Relaxed structures from a DFT study of P on Al's site at the 1/2⟨110⟩ 60° dislocation in Al (Fm-3m)

They can include metastable forms and reference structures, such as a clean host or a free molecule. Learned potentials proposed many of the starting structures, and made any amorphous part.

The defect in the dipole's cell (Al629P), relaxed in PBEsol with the first 420 atoms held:
630
Lattice="43.3893 0 -0.7098 1.2841 27.7781 0.7352 0 0 8.5178" pbc="T T T"
Al 25.912 0.876 -0.267
Al 20.826 1.059 -0.305
Al 42.283 10.453 -0.291
Al 39.009 12.646 -0.262
Al 30.989 0.85 -0.162
Al 27.617 3.15 -0.191
Al 22.583 3.271 -0.233
Al 24.313 5.518 -0.17
Al 40.767 8.048 -0.192
Al 37.442 10.248 -0.186
Al 36.067 0.99 -0.058
Al 32.639 3.179 -0.118
Al 37.671 3.33 -0.068
Al 29.294 5.449 -0.14
Al 34.268 5.519 -0.109
Al 39.254 5.678 -0.104
Al 35.867 7.873 -0.133
Al 41.154 1.187 -0.003
Al 42.734 3.523 -0.03
Al 2.209 8.272 0.344
Al 3.698 10.674 0.251
Al 0.896 5.864 0.652
Al 35.736 26.431 0.666
Al 2.873 1.386 0.794
Al 4.491 3.717 0.83
Al 39.265 24.295 0.781
Al 44.328 24.488 0.819
Al 40.845 26.63 0.753
Al 41.233 19.77 0.943
Al 42.745 22.14 0.854
Al 8.019 1.49 0.991
Al 42.991 15.171 1.014
Al 39.718 17.365 1.043
Al 23.372 0.953 1.127
Al 18.273 1.177 1.109
Al 13.153 1.408 1.09
Al 9.747 3.768 1.118
Al 6.125 5.994 1.135
Al 41.42 12.756 1.096
Al 28.449 0.841 1.194
Al 25.104 3.194 1.203
Al 20.053 3.373 1.179
Al 14.944 3.61 1.175
Al 21.814 5.596 1.242
Al 43.195 8.152 1.166
Al 39.868 10.345 1.187
Al 33.527 0.907 1.316
Al 30.129 3.143 1.265
Al 35.153 3.246 1.332
Al 31.78 5.468 1.298
Al 36.758 5.592 1.316
Al 16.768 5.804 1.251
Al 41.759 5.77 1.322
Al 11.492 6.012 1.274
Al 18.676 8.045 1.302
Al 38.322 7.954 1.264
Al 13.914 8.303 1.338
Al 38.609 1.086 1.392
Al 40.196 3.424 1.367
Al 9.278 8.399 1.398
Al 15.6 10.571 1.396
Al 10.841 10.766 1.463
Al 12.485 13.056 1.479
Al 14.131 15.335 1.505
Al 9.285 15.421 1.545
Al 15.8 17.611 1.541
Al 2.543 26.828 1.519
Al 4.59 8.361 1.597
Al 6.091 10.733 1.584
Al 7.673 13.087 1.55
Al 4.438 15.35 1.617
Al 1.169 17.57 1.647
Al 6.042 17.709 1.586
Al 10.927 17.733 1.557
Al 2.744 19.945 1.594
Al 12.593 20.028 1.586
Al 7.667 20.05 1.58
Al 4.342 22.299 1.57
Al 14.298 22.302 1.631
Al 9.317 22.37 1.6
Al 5.97 24.639 1.578
Al 7.621 26.969 1.622
Al 2.851 12.971 1.67
Al 16.026 24.549 1.694
Al 10.992 24.67 1.651
Al 12.698 26.944 1.728
Al 1.298 10.569 1.763
Al 17.784 26.762 1.766
Al 1.9 3.621 2.147
Al 38.295 26.529 2.14
Al 0.314 1.288 2.159
Al 3.465 5.945 2.217
Al 36.709 24.197 2.152
Al 41.802 24.394 2.223
Al 43.389 26.731 2.198
Al 5.437 1.463 2.298
Al 43.678 19.864 2.326
Al 40.24 22.048 2.268
Al 7.12 3.751 2.441
Al 43.83 12.869 2.449
Al 42.132 17.473 2.403
Al 38.805 19.665 2.425
Al 20.826 1.059 2.534
Al 15.714 1.298 2.523
Al 10.59 1.477 2.476
Al 42.283 10.453 2.548
Al 40.58 15.061 2.495
Al 25.912 0.876 2.572
Al 27.617 3.15 2.649
Al 22.583 3.271 2.606
Al 17.508 3.488 2.596
Al 12.357 3.721 2.583
Al 40.767 8.048 2.648
Al 39.009 12.646 2.577
Al 30.989 0.85 2.677
Al 32.639 3.179 2.722
Al 29.294 5.449 2.7
Al 24.312 5.518 2.669
Al 34.268 5.519 2.73
Al 19.304 5.694 2.663
Al 39.254 5.678 2.736
Al 14.176 5.92 2.684
Al 8.78 6.023 2.666
Al 35.867 7.873 2.706
Al 16.274 8.166 2.736
Al 37.442 10.248 2.653
Al 36.067 0.99 2.781
Al 41.154 1.187 2.837
Al 37.671 3.33 2.771
Al 42.734 3.523 2.809
Al 11.592 8.408 2.785
Al 17.988 10.436 2.791
Al 13.221 10.698 2.846
Al 6.946 8.365 2.88
Al 8.466 10.761 2.934
Al 14.886 12.964 2.875
Al 10.078 13.096 2.929
Al 11.711 15.399 2.942
Al 5.264 13.044 3.023
Al 6.861 15.402 2.995
Al 3.602 17.651 3.031
Al 8.484 17.739 2.988
Al 13.367 17.689 2.969
Al 5.204 20.01 3.003
Al 15.051 19.967 3.008
Al 10.131 20.057 3.002
Al 1.852 22.226 2.984
Al 6.83 22.35 3.002
Al 11.806 22.353 3.037
Al 3.457 24.572 2.968
Al 8.481 24.676 3.034
Al 5.082 26.911 2.983
Al 3.698 10.674 3.091
Al 2.017 15.271 3.087
Al 16.796 22.224 3.058
Al 18.557 24.448 3.121
Al 13.506 24.626 3.097
Al 10.161 26.978 3.105
Al 2.209 8.272 3.184
Al 20.337 26.644 3.191
Al 15.237 26.868 3.173
Al 0.896 5.864 3.491
Al 35.736 26.431 3.505
Al 2.873 1.386 3.633
Al 39.265 24.295 3.62
Al 40.845 26.63 3.592
Al 4.491 3.717 3.669
Al 42.745 22.14 3.694
Al 44.328 24.488 3.658
Al 8.019 1.49 3.83
Al 41.233 19.77 3.782
Al 18.273 1.177 3.948
Al 13.153 1.408 3.929
Al 41.42 12.756 3.935
Al 42.991 15.171 3.853
Al 39.718 17.365 3.882
Al 28.449 0.841 4.033
Al 23.372 0.953 3.966
Al 25.104 3.194 4.042
Al 20.053 3.373 4.018
Al 14.944 3.61 4.014
Al 9.747 3.768 3.958
Al 6.125 5.994 3.974
Al 43.195 8.152 4.005
Al 39.868 10.345 4.027
Al 30.129 3.143 4.105
Al 31.78 5.468 4.137
Al 21.814 5.596 4.082
Al 16.768 5.804 4.09
Al 11.492 6.012 4.114
Al 18.676 8.045 4.142
Al 38.322 7.954 4.104
Al 33.527 0.907 4.155
Al 38.609 1.086 4.231
Al 35.153 3.246 4.171
Al 40.196 3.424 4.206
Al 36.758 5.592 4.155
Al 41.759 5.77 4.161
Al 13.914 8.303 4.177
Al 9.278 8.399 4.238
Al 15.6 10.571 4.235
Al 10.841 10.766 4.302
Al 12.485 13.056 4.318
Al 14.131 15.335 4.344
Al 4.59 8.361 4.436
Al 6.091 10.733 4.423
Al 7.673 13.087 4.389
Al 9.285 15.421 4.384
Al 15.8 17.611 4.38
Al 6.042 17.709 4.425
Al 10.927 17.733 4.397
Al 2.744 19.945 4.433
Al 12.593 20.028 4.425
Al 7.667 20.05 4.419
Al 4.342 22.299 4.409
Al 9.317 22.37 4.44
Al 5.97 24.639 4.417
Al 2.543 26.828 4.358
Al 2.851 12.971 4.509
Al 4.438 15.35 4.456
Al 1.169 17.57 4.487
Al 14.298 22.302 4.47
Al 16.026 24.549 4.533
Al 10.992 24.67 4.49
Al 7.621 26.969 4.461
Al 1.298 10.569 4.602
Al 17.784 26.762 4.605
Al 12.698 26.944 4.567
Al 0.314 1.288 4.998
Al 1.9 3.621 4.986
Al 36.709 24.197 4.991
Al 38.295 26.529 4.98
Al 43.389 26.731 5.037
Al 5.437 1.463 5.137
Al 3.465 5.945 5.056
Al 40.24 22.048 5.107
Al 41.802 24.394 5.062
Al 42.132 17.473 5.243
Al 43.678 19.864 5.165
Al 10.59 1.477 5.316
Al 7.12 3.751 5.281
Al 43.83 12.869 5.289
Al 40.58 15.061 5.334
Al 38.805 19.665 5.265
Al 25.912 0.876 5.411
Al 20.826 1.059 5.374
Al 15.714 1.298 5.362
Al 22.583 3.271 5.445
Al 17.508 3.488 5.436
Al 12.357 3.721 5.422
Al 42.283 10.453 5.387
Al 39.009 12.646 5.417
Al 30.989 0.85 5.516
Al 27.617 3.15 5.488
Al 29.294 5.449 5.539
Al 24.312 5.518 5.508
Al 19.304 5.694 5.502
Al 14.176 5.92 5.523
Al 8.78 6.023 5.506
Al 35.867 7.873 5.545
Al 40.767 8.048 5.487
Al 37.442 10.248 5.493
Al 36.067 0.99 5.62
Al 32.639 3.179 5.561
Al 37.671 3.33 5.61
Al 42.734 3.523 5.648
Al 34.268 5.519 5.57
Al 39.254 5.678 5.575
Al 16.274 8.166 5.576
Al 11.592 8.408 5.624
Al 17.988 10.436 5.63
Al 41.154 1.187 5.676
Al 6.946 8.365 5.72
Al 13.221 10.698 5.685
Al 14.886 12.964 5.714
Al 8.466 10.761 5.773
Al 10.078 13.096 5.768
Al 6.861 15.402 5.835
Al 11.711 15.399 5.781
Al 8.484 17.739 5.827
Al 13.367 17.689 5.809
Al 5.204 20.01 5.842
Al 15.051 19.967 5.847
Al 10.131 20.057 5.841
Al 1.852 22.226 5.823
Al 6.83 22.35 5.841
Al 3.457 24.572 5.807
Al 5.082 26.911 5.823
Al 3.698 10.674 5.93
Al 5.264 13.044 5.863
Al 2.017 15.271 5.926
Al 3.602 17.651 5.871
Al 16.796 22.224 5.897
Al 11.806 22.353 5.877
Al 13.506 24.626 5.936
Al 8.481 24.676 5.873
Al 10.161 26.978 5.945
Al 2.209 8.272 6.023
Al 18.557 24.448 5.96
Al 20.337 26.644 6.031
Al 15.237 26.868 6.012
Al 0.896 5.864 6.33
Al 35.736 26.431 6.344
Al 40.845 26.63 6.432
Al 2.873 1.386 6.472
Al 4.491 3.717 6.508
Al 42.745 22.14 6.533
Al 39.265 24.295 6.459
Al 44.328 24.488 6.497
Al 41.233 19.77 6.622
Al 8.019 1.49 6.669
Al 42.991 15.171 6.692
Al 39.718 17.365 6.722
Al 23.372 0.953 6.806
Al 18.273 1.177 6.787
Al 13.153 1.408 6.769
Al 9.747 3.768 6.797
Al 6.125 5.994 6.814
Al 43.195 8.152 6.845
Al 41.42 12.756 6.775
Al 28.449 0.841 6.873
Al 30.129 3.143 6.944
Al 25.104 3.194 6.882
Al 20.053 3.373 6.858
Al 14.944 3.61 6.853
Al 21.814 5.596 6.921
Al 16.768 5.804 6.929
Al 38.322 7.954 6.943
Al 39.868 10.345 6.866
Al 33.527 0.907 6.995
Al 35.153 3.246 7.01
Al 40.196 3.424 7.046
Al 31.78 5.468 6.976
Al 36.758 5.592 6.995
Al 41.759 5.77 7
Al 11.493 6.012 6.953
Al 18.676 8.045 6.981
Al 13.914 8.303 7.016
Al 38.609 1.086 7.071
Al 9.278 8.399 7.077
Al 15.6 10.571 7.074
Al 10.841 10.766 7.142
Al 7.673 13.087 7.228
Al 12.485 13.056 7.157
Al 14.131 15.335 7.183
Al 9.285 15.421 7.223
Al 15.8 17.611 7.219
Al 10.927 17.733 7.236
Al 4.342 22.299 7.248
Al 2.543 26.828 7.197
Al 4.59 8.361 7.275
Al 6.091 10.733 7.262
Al 2.851 12.971 7.348
Al 4.438 15.35 7.295
Al 1.169 17.57 7.326
Al 6.042 17.709 7.265
Al 2.744 19.945 7.273
Al 12.593 20.028 7.264
Al 7.667 20.05 7.258
Al 14.298 22.302 7.31
Al 9.317 22.37 7.279
Al 5.97 24.639 7.256
Al 10.992 24.67 7.33
Al 7.621 26.969 7.301
Al 1.298 10.569 7.442
Al 16.026 24.549 7.372
Al 17.784 26.762 7.445
Al 12.698 26.944 7.406
Al 0.314 1.288 7.838
Al 1.9 3.621 7.826
Al 36.709 24.197 7.831
Al 38.295 26.529 7.819
Al 3.465 5.945 7.895
Al 40.24 22.048 7.947
Al 41.802 24.394 7.901
Al 43.389 26.731 7.876
Al 5.437 1.463 7.977
Al 43.678 19.864 8.005
Al 7.12 3.751 8.12
Al 43.83 12.869 8.128
Al 42.132 17.473 8.082
Al 38.805 19.665 8.104
Al 15.714 1.298 8.202
Al 10.59 1.477 8.155
Al 40.58 15.061 8.174
Al 17.508 3.488 8.275
Al 12.357 3.721 8.262
Al 19.304 5.694 8.341
Al 8.78 6.023 8.345
Al 14.176 5.92 8.362
Al 16.274 8.166 8.415
Al 11.592 8.408 8.464
Al 17.988 10.436 8.47
Al 13.221 10.698 8.524
Al 6.946 8.365 8.559
Al 8.466 10.761 8.613
Al 14.886 12.964 8.553
Al 10.078 13.096 8.607
Al 11.711 15.399 8.621
Al 13.367 17.689 8.648
Al 3.457 24.572 8.647
Al 5.264 13.044 8.702
Al 6.861 15.402 8.674
Al 3.602 17.651 8.71
Al 8.484 17.739 8.667
Al 5.204 20.01 8.681
Al 15.051 19.967 8.687
Al 10.131 20.057 8.68
Al 1.852 22.226 8.663
Al 16.796 22.224 8.737
Al 6.83 22.35 8.681
Al 11.806 22.353 8.716
Al 8.481 24.676 8.713
Al 5.082 26.911 8.662
Al 2.017 15.271 8.766
Al 18.557 24.448 8.8
Al 13.506 24.626 8.776
Al 10.161 26.978 8.784
Al 20.337 26.644 8.87
Al 15.237 26.868 8.852
Al 34.168 12.472 -0.154
Al 26.017 7.793 -0.125
Al 30.943 7.77 -0.118
Al 21.11 7.941 -0.125
Al 27.683 10.087 -0.095
Al 32.569 10.111 -0.125
Al 22.811 10.21 -0.08
Al 29.319 12.405 -0.082
Al 30.918 14.747 -0.085
Al 24.479 12.484 -0.044
Al 26.125 14.755 -0.017
P 27.703 16.902 0.008
Al 29.332 19.426 0.065
Al 27.115 21.801 0.187
Al 32.495 21.829 0.323
Al 28.864 24.049 0.34
Al 23.668 24.21 0.289
Al 25.459 26.41 0.372
Al 30.59 26.327 0.467
Al 34.119 24.1 0.63
Al 37.714 21.954 0.809
Al 38.169 14.949 1.143
Al 36.401 19.546 1.118
Al 36.592 12.548 1.214
Al 34.905 17.145 1.21
Al 26.805 5.468 1.264
Al 28.48 7.764 1.298
Al 33.406 7.81 1.298
Al 23.56 7.854 1.291
Al 25.244 10.131 1.331
Al 30.127 10.081 1.311
Al 35.008 10.169 1.269
Al 31.743 12.422 1.306
Al 33.339 14.782 1.277
Al 30.093 17.071 1.349
Al 20.392 10.315 1.353
Al 26.9 12.426 1.357
Al 22.07 12.587 1.394
Al 17.28 12.84 1.433
Al 28.524 14.731 1.378
Al 23.735 14.86 1.424
Al 31.664 19.459 1.419
Al 18.942 15.113 1.468
Al 25.422 17.12 1.45
Al 20.631 17.386 1.508
Al 27.036 19.404 1.521
Al 22.35 19.652 1.563
Al 17.504 19.881 1.587
Al 29.835 21.793 1.633
Al 24.439 21.895 1.616
Al 19.309 22.126 1.638
Al 26.254 24.093 1.721
Al 21.104 24.332 1.704
Al 28.019 26.339 1.824
Al 22.898 26.522 1.778
Al 31.49 24.068 1.854
Al 33.17 26.355 2.001
Al 35.145 21.873 2.086
Al 37.308 17.248 2.54
Al 35.756 14.849 2.632
Al 26.017 7.793 2.715
Al 30.943 7.771 2.72
Al 21.109 7.942 2.713
Al 27.683 10.088 2.742
Al 32.568 10.112 2.715
Al 34.17 12.472 2.685
Al 30.93 14.74 2.747
Al 32.497 17.092 2.711
Al 34.016 19.458 2.706
Al 22.811 10.212 2.759
Al 29.323 12.402 2.755
Al 24.483 12.49 2.794
Al 19.673 12.709 2.832
Al 26.132 14.772 2.821
Al 27.765 17.052 2.843
Al 21.337 14.981 2.866
Al 16.543 15.237 2.907
Al 23.026 17.249 2.897
Al 18.225 17.508 2.948
Al 29.332 19.411 2.899
Al 24.706 19.52 2.968
Al 19.942 19.776 2.998
Al 27.123 21.796 3.026
Al 21.844 22.015 3.05
Al 23.668 24.208 3.126
Al 32.481 21.825 3.159
Al 28.863 24.046 3.18
Al 25.458 26.409 3.212
Al 30.59 26.327 3.307
Al 34.118 24.1 3.471
Al 37.714 21.953 3.648
Al 38.168 14.95 3.982
Al 36.4 19.545 3.956
Al 26.805 5.466 4.1
Al 28.48 7.764 4.138
Al 33.405 7.81 4.137
Al 23.559 7.854 4.132
Al 35.007 10.17 4.109
Al 31.747 12.423 4.146
Al 36.592 12.548 4.054
Al 33.341 14.781 4.119
Al 34.901 17.145 4.05
Al 25.243 10.134 4.17
Al 30.127 10.081 4.152
Al 20.392 10.315 4.192
Al 26.9 12.424 4.196
Al 22.073 12.587 4.232
Al 28.534 14.727 4.208
Al 30.137 17.058 4.206
Al 17.28 12.841 4.273
Al 23.732 14.859 4.265
Al 18.944 15.114 4.308
Al 25.395 17.127 4.294
Al 20.632 17.386 4.348
Al 31.656 19.456 4.261
Al 27.028 19.404 4.361
Al 22.349 19.654 4.406
Al 17.505 19.879 4.426
Al 29.826 21.789 4.474
Al 24.433 21.898 4.459
Al 19.308 22.126 4.478
Al 21.104 24.332 4.543
Al 26.258 24.09 4.562
Al 22.898 26.521 4.617
Al 31.485 24.065 4.693
Al 28.02 26.341 4.664
Al 33.17 26.354 4.841
Al 35.146 21.871 4.926
Al 37.309 17.248 5.377
Al 34.171 12.472 5.525
Al 35.756 14.849 5.473
Al 34.015 19.455 5.545
Al 26.016 7.794 5.552
Al 30.943 7.771 5.56
Al 21.109 7.941 5.554
Al 27.682 10.088 5.582
Al 32.568 10.113 5.555
Al 22.812 10.211 5.599
Al 29.322 12.402 5.598
Al 24.483 12.49 5.635
Al 30.934 14.739 5.593
Al 32.499 17.09 5.569
Al 19.674 12.708 5.67
Al 26.133 14.77 5.659
Al 21.338 14.982 5.707
Al 16.543 15.236 5.746
Al 27.77 17.046 5.67
Al 23.025 17.25 5.747
Al 18.224 17.507 5.786
Al 29.33 19.411 5.754
Al 24.718 19.519 5.812
Al 19.941 19.776 5.838
Al 27.111 21.778 5.879
Al 21.846 22.015 5.89
Al 32.485 21.827 5.998
Al 28.854 24.042 6.019
Al 23.667 24.208 5.968
Al 25.459 26.41 6.05
Al 30.586 26.325 6.146
Al 34.12 24.099 6.31
Al 37.715 21.953 6.487
Al 38.17 14.949 6.821
Al 36.399 19.546 6.795
Al 26.805 5.468 6.941
Al 35.008 10.17 6.949
Al 36.593 12.548 6.893
Al 34.905 17.144 6.891
Al 28.48 7.764 6.978
Al 33.406 7.81 6.976
Al 23.559 7.854 6.971
Al 25.243 10.132 7.008
Al 30.128 10.082 6.992
Al 20.391 10.316 7.032
Al 26.9 12.424 7.038
Al 31.746 12.424 6.986
Al 28.528 14.731 7.044
Al 33.339 14.779 6.962
Al 22.071 12.587 7.07
Al 17.28 12.84 7.111
Al 23.733 14.859 7.106
Al 18.943 15.114 7.146
Al 25.416 17.109 7.133
Al 30.102 17.072 7.068
Al 31.663 19.461 7.1
Al 20.631 17.386 7.19
Al 27.047 19.355 7.213
Al 22.352 19.651 7.245
Al 17.504 19.881 7.265
Al 29.837 21.796 7.311
Al 24.438 21.895 7.299
Al 19.309 22.126 7.317
Al 26.253 24.095 7.399
Al 21.104 24.332 7.383
Al 31.492 24.068 7.534
Al 28.019 26.34 7.502
Al 22.897 26.522 7.456
Al 33.173 26.356 7.679
Al 35.151 21.874 7.765
Al 37.309 17.249 8.216
Al 35.757 14.848 8.311
Al 32.5 17.096 8.4
Al 34.021 19.46 8.383
Al 19.673 12.709 8.51
Al 21.338 14.981 8.546
Al 16.542 15.235 8.586
Al 23.031 17.243 8.583
Al 18.223 17.508 8.626
Al 24.723 19.505 8.642
Al 19.942 19.776 8.678
Al 21.848 22.013 8.729
